Relaxed structures: Fm-3m LiF(100) on P4/nmm BaHfN2(001)

2 cells of LiF(100) on 1 of BaHfN2(001), with [010] along [100]; the film is strained by +3.9% and +3.9% in the plane and −2.2% along its normal. The learned potential PET-MAD placed the film on the substrate, for up to three pairs of terminations. DFT then relaxed up to 6 Å on each side of the interface, with the rest of the substrate held and the rest of the film rigid, and the same atoms of each slab alone.

The interface (6 Ba, 18 F, 6 Hf, 18 Li and 12 N atoms), relaxed in r2SCAN+rVV10:
60
Lattice="4.1228 0 0 0 4.1228 0 0 0 56" pbc="T T F"
Ba 0.004 2.057 7.587
N 2.055 4.116 7.936
Hf 2.061 4.12 9.899
N 2.062 2.059 10.622
N 0 4.122 10.62
Hf 0.001 2.061 11.332
N 0 2.061 13.31
Ba 2.061 0 13.528
Ba 0 2.061 16.06
N 2.061 0 16.277
Hf 2.061 0 18.257
N 0 0 18.972
N 2.061 2.061 18.972
Hf 0 2.061 19.686
N 0 2.061 21.666
Ba 2.061 0 21.884
Ba 0 2.061 24.415
N 2.061 0 24.633
Hf 2.062 0 26.607
N 2.064 2.063 27.321
N 0.001 4.122 27.321
Hf 0.002 2.061 28.037
N 4.111 2.083 29.999
Ba 2.09 4.08 30.24
Li 4.1 2.098 32.169
F 4.093 0.073 32.662
F 2.017 2.121 32.66
Li 1.946 0.154 33.054
F 2.017 0.076 34.806
Li 4.059 0.068 34.751
F 4.079 2.136 34.764
Li 2.021 2.156 34.752
Li 2.013 0.079 36.746
F 4.076 0.077 36.72
F 2.016 2.14 36.72
Li 4.079 2.135 36.709
F 2.016 0.078 38.67
Li 4.077 0.078 38.67
Li 2.016 2.139 38.67
F 4.077 2.139 38.67
Li 2.016 0.078 40.61
F 4.077 0.078 40.61
F 2.016 2.139 40.61
Li 4.077 2.139 40.61
F 2.016 0.078 42.55
Li 4.077 0.078 42.55
Li 2.016 2.139 42.55
F 4.077 2.139 42.55
Li 2.016 0.078 44.49
F 4.077 0.078 44.49
F 2.016 2.139 44.49
Li 4.077 2.139 44.49
F 2.014 0.076 46.434
Li 4.089 0.084 46.445
Li 2.028 2.145 46.445
F 4.076 2.137 46.434
Li 2.019 0.078 48.342
Li 4.08 2.139 48.342
F 4.079 0.077 48.419
F 2.018 2.139 48.419

The strained slab of Fm-3m LiF(100) alone (18 F and 18 Li atoms), relaxed in r2SCAN+rVV10:
36
Lattice="4.1228 0 0 0 4.1228 0 0 0 28.8" pbc="T T F"
F 4.081 0.073 6.605
F 2.019 2.134 6.605
Li 2.015 0.072 6.663
Li 4.079 2.132 6.664
F 2.018 0.073 8.575
Li 4.078 0.07 8.563
Li 2.017 2.132 8.563
F 4.08 2.135 8.575
Li 2.016 0.071 10.518
F 4.079 0.074 10.517
F 2.018 2.135 10.517
Li 4.078 2.132 10.519
F 2.017 0.074 12.463
Li 4.078 0.074 12.463
Li 2.017 2.135 12.463
F 4.078 2.135 12.463
Li 2.017 0.074 14.403
F 4.078 0.074 14.403
F 2.017 2.135 14.403
Li 4.078 2.135 14.403
F 2.017 0.074 16.343
Li 4.078 0.074 16.343
Li 2.017 2.135 16.343
F 4.078 2.135 16.343
Li 2.017 0.074 18.283
F 4.078 0.074 18.283
F 2.017 2.135 18.283
Li 4.078 2.135 18.283
F 2.015 0.072 20.227
Li 4.09 0.08 20.238
Li 2.029 2.141 20.238
F 4.077 2.133 20.227
Li 2.02 0.074 22.135
Li 4.081 2.135 22.135
F 4.08 0.073 22.212
F 2.019 2.135 22.212
